Relaxed structures: Ta(110) on ZrO2(001) (tetragonal zirconia structure)

The metal film is strained to fit the substrate, and the learned potential PET-MAD placed it. DFT then relaxed the substrate's upper half and the film's two nearest planes, with the rest of the film rigid.

The substrate's slab alone (48 O and 24 Zr atoms), relaxed in r2SCAN+rVV10:
72
Lattice="3.5935 7.187 0 -7.187 7.187 0 0 0 29.4804" pbc="T T F"
O -1.832 3.592 5.5
O 1.761 3.592 5.5
O -5.426 7.185 5.5
O -1.832 7.185 5.5
O 1.761 7.185 5.5
O -1.832 10.779 5.5
Zr -0.037 3.592 6.444
Zr -3.631 7.185 6.444
Zr -0.037 7.185 6.444
Zr 3.556 7.185 6.444
Zr -3.631 10.779 6.444
Zr -0.037 10.779 6.444
O -0.031 1.795 7.387
O -3.624 5.389 7.387
O -0.031 5.389 7.387
O -3.624 8.982 7.387
O -0.031 8.982 7.387
O -3.624 12.576 7.387
O -1.819 3.592 8.101
O 1.775 3.592 8.101
O -5.412 7.186 8.101
O -1.819 7.186 8.101
O 1.775 7.186 8.101
O -1.819 10.779 8.101
Zr -1.796 1.796 9.085
Zr -5.389 5.389 9.085
Zr -1.796 5.389 9.085
Zr 1.798 5.389 9.085
Zr -5.389 8.983 9.085
Zr -1.796 8.983 9.085
O 0 1.797 10.118
O -3.594 5.39 10.118
O 0 5.39 10.118
O -3.593 8.984 10.118
O 0 8.984 10.118
O -3.593 12.577 10.118
O -1.801 3.593 10.741
O 1.792 3.596 10.739
O -5.394 7.187 10.739
O -1.801 7.188 10.739
O 1.793 7.186 10.737
O -1.8 10.779 10.738
Zr -3.591 3.59 11.734
Zr 0.003 3.593 11.735
Zr -7.183 7.188 11.733
Zr -3.59 7.189 11.734
Zr 0.004 7.187 11.731
Zr -3.59 10.78 11.73
O -0.145 1.797 12.689
O -3.595 5.389 12.69
O -0.012 5.392 12.696
O -3.753 8.986 12.687
O -0.146 8.98 12.69
O -3.585 12.576 12.688
O -1.894 3.591 13.477
O 1.697 3.598 13.476
O -5.483 7.186 13.479
O -1.902 7.191 13.475
O 1.707 7.183 13.469
O -1.887 10.776 13.475
Zr -1.623 1.793 14.397
Zr -2.142 5.39 14.405
Zr 1.447 5.392 14.409
Zr -5.217 8.986 14.397
Zr -1.623 8.982 14.402
Zr -2.138 12.575 14.406
O 0.141 1.799 15.333
O -3.904 5.388 15.336
O -0.317 5.396 15.342
O -3.453 8.988 15.332
O 0.147 8.973 15.334
O -3.908 12.576 15.334

The substrate's slab alone (48 O and 24 Zr atoms), relaxed in r2SCAN+rVV10:
72
Lattice="3.5935 7.187 0 -7.187 7.187 0 0 0 29.4804" pbc="T T F"
O -1.832 3.592 5.5
O 1.761 3.592 5.5
O -5.426 7.185 5.5
O -1.832 7.185 5.5
O 1.761 7.185 5.5
O -1.832 10.779 5.5
Zr -0.037 3.592 6.444
Zr -3.631 7.185 6.444
Zr -0.037 7.185 6.444
Zr 3.556 7.185 6.444
Zr -3.631 10.779 6.444
Zr -0.037 10.779 6.444
O -0.031 1.795 7.387
O -3.624 5.389 7.387
O -0.031 5.389 7.387
O -3.624 8.982 7.387
O -0.031 8.982 7.387
O -3.624 12.576 7.387
O -1.819 3.592 8.101
O 1.775 3.592 8.101
O -5.412 7.186 8.101
O -1.819 7.186 8.101
O 1.775 7.186 8.101
O -1.819 10.779 8.101
Zr -1.796 1.796 9.085
Zr -5.389 5.389 9.085
Zr -1.796 5.389 9.085
Zr 1.798 5.389 9.085
Zr -5.389 8.983 9.085
Zr -1.796 8.983 9.085
O 0 1.797 10.118
O -3.594 5.39 10.118
O 0 5.39 10.118
O -3.593 8.984 10.118
O 0 8.984 10.118
O -3.593 12.577 10.118
O -1.798 3.593 10.73
O 1.796 3.593 10.73
O -5.391 7.187 10.73
O -1.798 7.187 10.73
O 1.796 7.187 10.73
O -1.798 10.78 10.73
Zr -0.001 3.588 11.728
Zr -3.595 7.181 11.728
Zr -0.001 7.181 11.728
Zr -3.595 10.775 11.728
Zr -0.001 10.775 11.728
Zr -3.595 14.368 11.728
O -0.005 1.791 12.699
O -3.599 5.385 12.699
O -0.005 5.385 12.699
O -3.599 8.978 12.699
O -0.005 8.978 12.699
O -3.599 12.572 12.699
O -1.808 3.587 13.439
O 1.786 3.587 13.439
O -5.401 7.181 13.439
O -1.808 7.181 13.439
O 1.786 7.181 13.439
O -1.808 10.774 13.439
Zr -1.816 5.384 14.374
Zr 1.777 5.384 14.374
Zr -5.41 8.977 14.374
Zr -1.816 8.977 14.374
Zr 1.777 8.977 14.374
Zr -1.816 12.571 14.374
O -0.018 1.79 15.314
O -3.611 5.384 15.314
O -0.018 5.384 15.314
O -3.611 8.977 15.314
O -0.018 8.977 15.314
O -3.611 12.571 15.314

The strained film alone (40 Ta atoms), relaxed in r2SCAN+rVV10:
40
Lattice="3.5935 7.187 0 -7.187 7.187 0 0 0 29.4804" pbc="T T F"
Ta 1.114 2.297 17.644
Ta -1.401 3.734 17.644
Ta -3.917 5.171 17.644
Ta 1.473 5.171 17.644
Ta -6.432 6.609 17.644
Ta -1.042 6.609 17.644
Ta -3.557 8.046 17.644
Ta 1.833 8.046 17.644
Ta -0.683 9.484 17.644
Ta -3.198 10.921 17.644
Ta -0.324 1.575 19.875
Ta -2.839 3.012 19.875
Ta 0.035 4.449 19.875
Ta -2.48 5.887 19.875
Ta 2.91 5.887 19.875
Ta -4.996 7.324 19.875
Ta 0.395 7.324 19.875
Ta -2.121 8.762 19.875
Ta -4.636 10.199 19.875
Ta -1.761 11.636 19.875
Ta 1.115 2.29 22.187
Ta -1.4 3.727 22.187
Ta -3.915 5.165 22.187
Ta 1.475 5.165 22.187
Ta -6.431 6.602 22.187
Ta -1.041 6.602 22.187
Ta -3.556 8.039 22.187
Ta 1.834 8.039 22.187
Ta -0.681 9.477 22.187
Ta -3.197 10.914 22.187
Ta -0.322 1.571 24.517
Ta -2.837 3.008 24.517
Ta 0.037 4.446 24.517
Ta -2.478 5.883 24.517
Ta 2.912 5.883 24.517
Ta -4.994 7.321 24.517
Ta 0.397 7.321 24.517
Ta -2.119 8.758 24.517
Ta -4.634 10.195 24.517
Ta -1.759 11.633 24.517
